Relaxed point defects in VTi2C3 (C2/m)

Each is one defect in a periodic cell, named by the atoms that it adds and removes. Nearby atoms may have rearranged, and its site needn't be the most stable one. Unless it was free, the lattice is the bulk crystal's, which may come from another functional.

Cu in place of one Ti atom (C48CuTi31V16), relaxed in r2SCAN:
96
Lattice="-10.4356 0 0.0009 5.2178 -9.0388 -0.0005 -3.4792 0 9.8498" pbc="T T T"
Ti -2.606 -9.023 0.001
V -5.221 -7.517 0.02
V 0.026 -7.546 0.004
V 2.634 -6.015 0.029
Ti -5.221 -4.539 0.017
Ti 0.016 -4.511 0.002
V -2.61 -3.034 0.005
V -5.229 -1.523 0.002
V -0.018 -1.486 0.001
C -4.374 -9.022 1.202
C 0.851 -9.037 1.197
C -1.721 -7.514 1.201
C 3.493 -7.513 1.177
C -4.304 -6.055 1.165
C 0.898 -6.041 1.21
C -7 -4.508 1.162
C -1.754 -4.517 1.195
C -4.343 -3.013 1.209
C 0.882 -2.992 1.204
C -6.945 -1.524 1.204
C -1.726 -1.522 1.204
Ti -6.085 -9.009 2.464
Ti -0.867 -9.035 2.463
Ti -3.497 -7.524 2.457
Ti 1.763 -7.524 2.47
Cu -6.085 -6 2.463
Ti -0.867 -6.019 2.463
Ti -8.676 -4.536 2.465
Ti -3.494 -4.536 2.463
Ti -6.085 -3.049 2.464
Ti -0.867 -3.013 2.463
Ti -8.694 -1.5 2.463
Ti -3.476 -1.5 2.464
C -2.585 -9.037 3.73
C 2.639 -9.022 3.725
C -0.013 -7.514 3.725
C -2.632 -6.042 3.717
C 0.02 -4.517 3.732
C -7.827 -3.013 3.719
C -2.616 -2.992 3.723
C -10.444 -1.522 3.724
C -5.225 -1.524 3.724
C -5.227 -7.513 3.75
C -7.866 -6.056 3.763
C -5.17 -4.508 3.766
Ti 0.871 -9.023 4.925
V -6.949 -7.517 4.908
V -1.76 -7.546 4.923
V -4.369 -6.016 4.898
Ti -6.948 -4.539 4.911
Ti -1.75 -4.511 4.925
V -9.56 -3.034 4.922
V -4.332 -2.981 4.94
V -6.941 -1.523 4.926
V -1.717 -1.485 4.925
Ti -9.554 -0.015 4.935
V 0.839 -6.027 4.955
C -3.459 -7.524 6.132
C 1.74 -7.51 6.137
C -6.074 -6.041 6.118
C -0.86 -6.04 6.13
C -8.721 -4.52 6.127
C -3.492 -4.51 6.127
C -6.075 -2.992 6.13
C -0.856 -2.992 6.128
C -8.681 -1.529 6.127
C -3.467 -1.518 6.125
C -11.318 -0.005 6.126
C -6.109 -0.003 6.122
Ti -7.825 -9.018 7.389
Ti -5.207 -7.54 7.376
Ti -0.007 -7.54 7.401
Ti -7.824 -6.018 7.389
Ti -2.607 -6.019 7.388
Ti -10.439 -4.51 7.401
Ti -5.21 -4.51 7.377
Ti -7.824 -3.029 7.389
Ti -2.607 -3.007 7.388
Ti -10.432 -1.499 7.387
Ti -5.217 -1.499 7.39
Ti -7.825 -0.01 7.389
C -6.953 -7.51 8.64
C -1.755 -7.524 8.645
C -4.354 -6.04 8.647
C -1.721 -4.51 8.65
C -9.574 -2.992 8.648
C -4.357 -2.992 8.649
C -9.576 -6.041 8.66
C -6.928 -4.52 8.65
C -12.182 -1.518 8.652
C -6.968 -1.529 8.651
C -9.54 -0.002 8.655
C -4.331 -0.005 8.651
V -6.053 -6.027 9.822
V -11.317 -2.981 9.838
Ti -6.096 -0.015 9.843

Cu in place of one V atom (C48CuTi32V15), relaxed in r2SCAN:
96
Lattice="-10.4356 0 0.0009 5.2178 -9.0388 -0.0005 -3.4792 0 9.8498" pbc="T T T"
Ti 2.623 -9.029 0.003
Cu -5.213 -7.538 0.002
V 0.003 -7.533 0.002
V 2.625 -6.034 0.006
Ti -5.216 -4.532 0.001
Ti 0.003 -4.519 0.001
V -7.826 -3.015 0.001
V -2.606 -3.014 0
V -5.215 -1.506 0.001
V 0.003 -1.483 0.001
C 0.844 -9.037 1.198
C -1.733 -7.514 1.2
C 3.429 -7.498 1.228
C -4.297 -5.997 1.226
C 0.87 -6.045 1.209
C -6.973 -4.525 1.196
C -1.753 -4.506 1.201
C -4.331 -2.988 1.204
C 0.89 -3.004 1.207
C -6.94 -1.528 1.205
C -1.724 -1.514 1.202
C -9.567 -0.056 1.221
Ti -6.081 -9.03 2.449
Ti -3.483 -7.535 2.446
Ti -6.083 -6.026 2.445
Ti 1.714 -7.536 2.483
Ti -0.879 -6.014 2.464
Ti -3.462 -4.496 2.471
Ti 1.741 -4.533 2.466
Ti -6.076 -3.026 2.463
Ti -0.857 -3.009 2.463
Ti -8.681 -1.523 2.473
Ti -3.476 -1.488 2.462
Ti -6.095 -0.005 2.462
C 2.63 -9.036 3.733
C -5.224 -7.513 3.708
C -0.014 -7.516 3.726
C -7.838 -6.043 3.729
C -2.616 -6.039 3.726
C -5.191 -4.52 3.73
C 0.022 -4.515 3.733
C -7.832 -2.998 3.724
C -2.618 -2.989 3.723
C -10.443 -1.523 3.726
C -5.227 -1.526 3.726
C -7.801 0 3.731
V -6.955 -7.53 4.926
V -1.736 -7.537 4.926
V -4.34 -6.017 4.905
V 0.866 -6.017 4.948
Ti -6.955 -4.535 4.926
Ti -1.737 -4.513 4.925
V -9.568 -3.01 4.927
V -4.342 -3.01 4.925
V -6.955 -1.515 4.926
V -1.737 -1.481 4.926
Ti -9.558 0 4.915
Ti -4.351 0 4.938
C -6.104 -9.036 6.118
C -3.461 -7.516 6.126
C 1.749 -7.513 6.144
C -6.072 -6.043 6.124
C -0.858 -6.039 6.126
C -8.718 -4.52 6.123
C -3.496 -4.515 6.119
C -6.077 -2.998 6.128
C -0.856 -2.988 6.129
C -8.682 -1.525 6.127
C -3.466 -1.523 6.127
C -6.108 0 6.122
Ti -7.828 -9.029 7.404
Ti -5.189 -7.536 7.369
Ti 0.01 -7.535 7.407
Ti -7.827 -6.026 7.407
Ti -2.595 -6.014 7.387
Ti -5.215 -4.533 7.386
Ti -0.012 -4.495 7.38
Ti -7.834 -3.026 7.389
Ti -2.617 -3.008 7.388
Ti -10.434 -1.488 7.39
Ti -5.228 -1.523 7.379
Ti -7.815 -0.005 7.391
C -6.903 -7.498 8.623
C -9.613 -5.997 8.627
C -4.345 -6.044 8.643
C -9.579 -2.988 8.648
C -4.364 -3.004 8.644
C -6.969 -1.528 8.648
C -4.344 -0.055 8.631
C -4.318 -9.037 8.654
C -1.741 -7.514 8.651
C -6.937 -4.525 8.657
C -1.721 -4.505 8.651
C -12.186 -1.514 8.65
Ti -6.096 -9.03 9.849
V -6.098 -6.033 9.846

Cu in place of one C atom (C47CuTi32V16), relaxed in r2SCAN:
96
Lattice="-10.4356 0 0.0009 5.2178 -9.0388 -0.0005 -3.4792 0 9.8498" pbc="T T T"
Ti -2.627 -9.008 0.011
V 0.035 -7.55 0.013
V 2.644 -6.033 0.013
V -2.617 -3.05 0.016
V 0 -1.552 0.004
V -5.227 -1.465 0
Cu -4.297 -6.114 1.106
C -4.378 -9.03 1.196
C -1.734 -7.5 1.203
C 3.494 -7.523 1.196
C 0.89 -6.045 1.206
C -6.975 -4.521 1.203
C -1.759 -4.526 1.19
C -4.339 -2.995 1.209
C 0.88 -2.992 1.204
C -6.951 -1.515 1.204
C -1.733 -1.534 1.205
C -4.372 0.001 1.2
Ti -6.083 -9.026 2.456
Ti 1.719 -7.545 2.461
Ti -0.881 -6.015 2.459
Ti 1.724 -4.509 2.456
Ti -6.086 -3.025 2.462
Ti -0.851 -3.006 2.462
Ti -8.697 -1.518 2.462
Ti -3.479 -1.48 2.462
Ti -6.075 -0.009 2.466
Ti -3.405 -7.654 2.617
Ti -6.217 -6.013 2.575
Ti -3.427 -4.396 2.58
C -5.226 -7.515 3.726
C -0.007 -7.511 3.728
C -7.856 -6.038 3.736
C -2.619 -6.035 3.728
C -5.205 -4.518 3.732
C 0.027 -4.516 3.734
C -7.845 -2.991 3.728
C -2.607 -2.978 3.731
C -10.45 -1.528 3.727
C -5.233 -1.517 3.728
C -7.799 -0.024 3.747
C -2.588 -0.001 3.734
Ti 0.87 -9.033 4.921
V -6.962 -7.556 4.946
V -4.357 -6.017 4.916
V 0.88 -6.02 4.92
Ti -6.967 -4.503 4.945
Ti -1.728 -4.517 4.942
V -9.566 -3.02 4.914
V -6.956 -1.496 4.932
V -1.74 -1.511 4.922
Ti -9.576 -0.021 4.949
V -1.716 -7.516 4.957
V -4.372 -2.986 4.953
C -6.109 -9.031 6.125
C -3.466 -7.514 6.137
C 1.751 -7.515 6.122
C -6.078 -6.044 6.127
C -0.859 -6.04 6.127
C -8.719 -4.521 6.118
C -3.498 -4.516 6.125
C -6.081 -3.001 6.131
C -0.862 -2.992 6.127
C -8.688 -1.522 6.131
C -3.474 -1.524 6.128
C -6.111 0 6.121
Ti -2.613 -9.035 7.389
Ti -5.21 -7.552 7.362
Ti -0.02 -7.534 7.356
Ti -7.824 -6.023 7.423
Ti -2.596 -6.019 7.382
Ti -5.21 -4.496 7.362
Ti -0.012 -4.52 7.365
Ti -7.823 -2.999 7.365
Ti -2.611 -3.021 7.385
Ti -10.445 -1.494 7.384
Ti -5.23 -1.51 7.379
Ti -2.602 -0.021 7.357
C -1.758 -7.519 8.644
C -4.32 -6.034 8.62
C -1.717 -4.516 8.647
C -9.591 -2.97 8.63
C -4.352 -2.991 8.643
C -12.185 -1.528 8.645
C -6.972 -1.522 8.642
C -4.354 -0.029 8.628
C -6.974 -7.508 8.664
C -9.576 -6.053 8.657
C -6.931 -4.527 8.67
C -9.545 -0.004 8.654
V -8.832 -7.731 9.716
V -5.85 -6.009 9.721
Ti -3.439 -4.505 9.849
Ti -8.785 -4.364 9.768
V -11.336 -2.993 9.845
Ti -6.124 -0.028 9.847
